Relaxed surfaces of Sc4Sb4S11Se (P1)

Miller indices refer to the conventional cell with roughly a = 7.2 Å, b = 6.5 Å, c = 9.7 Å, alpha = 90.0°, beta = 90.0°, gamma = 90.0°. A slab's termination, or an adsorbate's site, needn't be the most stable one. Unless it was free, the lattice is the bulk crystal's, which may come from another functional.

A (001) slab (22 S, 8 Sb, 8 Sc and 2 Se atoms), relaxed in r2SCAN with the first 20 atoms held:
40
Lattice="6.5592 0 0 -0.0348 7.233 0 0 0 32.2754" pbc="T T F"
Se 2.247 6.023 12.207
S 0.998 2.39 12.329
Sc 3.285 3.525 12.722
Sc 6.462 7.229 12.723
S 4.45 1.389 13.406
S 5.353 4.986 13.357
Sb 0.063 3.088 14.561
Sb 3.111 6.658 14.634
S 0.819 0.279 15.132
S 2.42 3.935 15.121
S 4.285 1.218 17.143
S 5.503 4.826 17.166
Sc 6.534 0.026 17.561
Sc 3.251 3.632 17.561
S 1.148 2.227 18.188
S 2.058 5.837 18.173
Sb 3.359 0.525 19.397
Sb 6.427 4.147 19.407
S 4.093 3.291 19.968
S 5.656 6.918 19.97
S 4.311 1.184 7.391
S 5.513 4.8 7.407
Sc 3.4 3.562 8.02
Sc 6.388 7.205 8.011
S 1.188 2.161 8.278
S 2.054 5.764 8.276
Sb 3.301 0.415 9.627
Sb 6.525 4.06 9.61
S 4.188 3.199 10.272
S 5.605 6.828 10.269
Se 2.226 6.018 21.797
S 0.999 2.374 21.917
Sc 3.26 3.51 22.491
Sc 6.457 7.22 22.511
S 4.425 1.387 23.037
S 5.363 4.962 22.968
Sb 0.12 3.085 24.13
Sb 2.928 6.597 24.263
S 0.78 0.285 24.845
S 2.363 3.998 24.799

A (110) slab (33 S, 12 Sb, 12 Sc and 3 Se atoms), relaxed in r2SCAN with the first 26 atoms held:
60
Lattice="9.6932 0 0 -0.0028 9.7876 0 0 0 29.253" pbc="T T F"
Sb 6.774 7.915 12.109
Sb 6.702 3.131 12.297
S 4.47 4.276 12.514
S 0.635 4.499 12.528
S 5.499 0.873 12.636
S 9.308 1.093 12.648
Sb 1.854 2.219 12.877
Sb 1.842 7.247 13.017
S 9.279 7.359 14.163
S 2.412 9.44 14.176
S 5.542 7.342 14.393
S 7.257 4.093 14.612
Sc 0.003 4.878 15.027
Sc 4.857 4.978 14.969
Sc 0.001 9.754 15.023
Sc 4.857 9.75 14.966
S 2.409 5.698 15.425
S 0.614 2.444 15.632
S 7.267 0.348 15.812
Se 4.341 2.433 15.884
Sb 6.765 2.546 16.956
Sb 6.69 7.55 17.144
S 4.458 8.695 17.361
S 0.623 8.918 17.375
S 5.487 5.292 17.483
S 9.296 5.512 17.495
Sb 6.424 8.394 7.489
S 0.586 0.041 7.746
S 5.549 6.197 7.776
S 9.403 6.365 7.809
S 4.404 9.736 7.755
Sb 1.656 7.704 8.276
Sb 1.933 2.758 8.498
S 9.274 2.915 9.19
S 2.487 4.909 9.586
S 5.776 2.903 9.702
S 7.278 9.259 9.755
Sc 4.99 0.596 10.045
Sc 5.027 5.286 9.994
Sc 9.68 5.306 10.031
Sc 9.614 0.479 10.066
S 2.426 1.288 10.498
S 0.695 7.824 10.751
S 7.346 5.696 11.088
Se 4.366 7.758 11.099
Sb 1.866 6.664 17.663
Sb 1.916 1.915 18.158
S 9.336 2.005 19.25
S 5.423 2.027 19.377
S 2.408 4.068 19.452
Sc 4.937 4.495 19.727
S 7.244 8.66 19.663
Sc 4.698 9.451 19.698
Sc 9.634 4.603 19.753
Sc 0.164 9.239 19.765
S 2.416 0.244 20.375
S 0.302 6.899 20.708
S 7.288 4.597 20.771
Se 4.538 6.899 20.961
Sb 7.159 6.928 21.475

A (1-10) slab (33 S, 12 Sb, 12 Sc and 3 Se atoms), relaxed in r2SCAN with the first 26 atoms held:
60
Lattice="9.7408 0 0 -0.0205 9.6931 0 0 0 29.3644" pbc="T T F"
Sb 2.057 1.847 12.173
Sb 7.054 1.837 12.32
S 8.405 5.539 12.55
S 8.168 9.276 12.544
S 4.779 0.613 12.666
Se 5.023 4.34 12.679
Sb 6.074 6.766 12.897
Sb 1.38 6.693 13.025
S 1.489 4.461 14.185
S 3.589 7.253 14.208
S 1.489 0.626 14.409
S 7.991 2.409 14.616
Sc 3.941 0 15.029
Sc 8.809 -0.001 15.012
Sc 8.742 4.855 15.002
Sc 3.863 4.854 15.124
S 9.542 7.264 15.468
S 6.333 5.489 15.681
S 4.252 2.406 15.884
S 6.316 9.298 15.901
Sb 6.45 1.845 17.044
Sb 1.706 1.834 17.191
S 3.058 5.536 17.42
S 2.82 9.274 17.414
S 9.172 0.61 17.537
Se 9.417 4.337 17.55
Sb 2.529 1.573 7.497
Se 0.463 4.522 7.685
S 3.956 5.512 7.721
S 0.333 0.69 7.798
S 3.845 9.236 7.78
Sb 1.829 6.582 8.284
Sb 6.659 6.816 8.533
S 6.801 4.451 9.201
S 8.809 7.335 9.635
S 6.81 0.876 9.738
S 3.378 2.437 9.751
Sc 9.238 0.177 10.046
Sc 4.357 4.765 10.006
Sc 4.471 0.146 10.074
Sc 9.177 4.833 10.078
S 5.149 7.274 10.531
S 1.94 5.558 10.75
S 9.581 2.5 11.135
S 1.872 9.32 11.102
Sb 0.768 6.791 17.697
Sb 5.829 6.727 18.071
S 5.888 4.513 19.269
S 5.926 0.538 19.369
S 7.986 7.239 19.424
S 2.798 2.424 19.662
Sc 8.435 0.068 19.787
Sc 3.363 5.057 19.819
Sc 3.5 9.533 19.762
Sc 8.459 4.782 19.89
S 4.056 7.283 20.478
S 1.002 9.53 20.837
S 8.43 2.417 20.86
S 1.019 5.073 20.866
Sb 1.052 2.341 21.479

A (100) slab (22 S, 8 Sb, 8 Sc and 2 Se atoms), relaxed in r2SCAN with the first 16 atoms held:
40
Lattice="6.5592 0 0 0.0173 9.6932 0 0 0 28.5089" pbc="T T F"
Sb 0.08 3 11.929
S 4.128 7.286 12.139
Sc 3.302 4.839 12.364
Sc 3.269 0 12.477
S 2.438 2.441 12.777
Sb 6.462 7.848 12.994
S 5.521 0.396 13.671
S 5.37 4.205 13.826
S 2.093 9.084 14.683
Se 2.264 5.357 14.862
Sb 3.128 2.931 15.5
S 5.691 7.289 15.765
Sc 6.516 0.005 16.104
Sc 6.48 4.843 16.068
S 0.801 2.434 16.354
Sb 3.359 7.862 16.606
Se 1.99 5.408 7.401
S 2.08 9.298 7.523
Sb 2.878 3.141 8.188
S 5.615 7.4 8.203
S 0.613 2.567 8.974
Sc 6.522 5.134 9.008
Sc 0.094 9.585 8.98
Sb 3.322 7.998 9.17
S 4.348 0.445 10.095
S 4.292 4.23 10.071
S 1.177 9.072 11.124
S 0.975 5.279 11.283
S 4.227 0.473 17.222
S 4.414 4.164 17.414
S 1.05 5.282 18.427
S 0.986 9.111 18.417
Sb 0.01 3.156 19.36
Sc 3.224 0.311 19.505
Sc 3.345 4.73 19.548
S 3.879 7.422 19.523
S 2.304 2.554 20.341
Sb 6.125 8.08 20.307
S 5.196 0.531 20.958
S 5.328 4.447 21.004
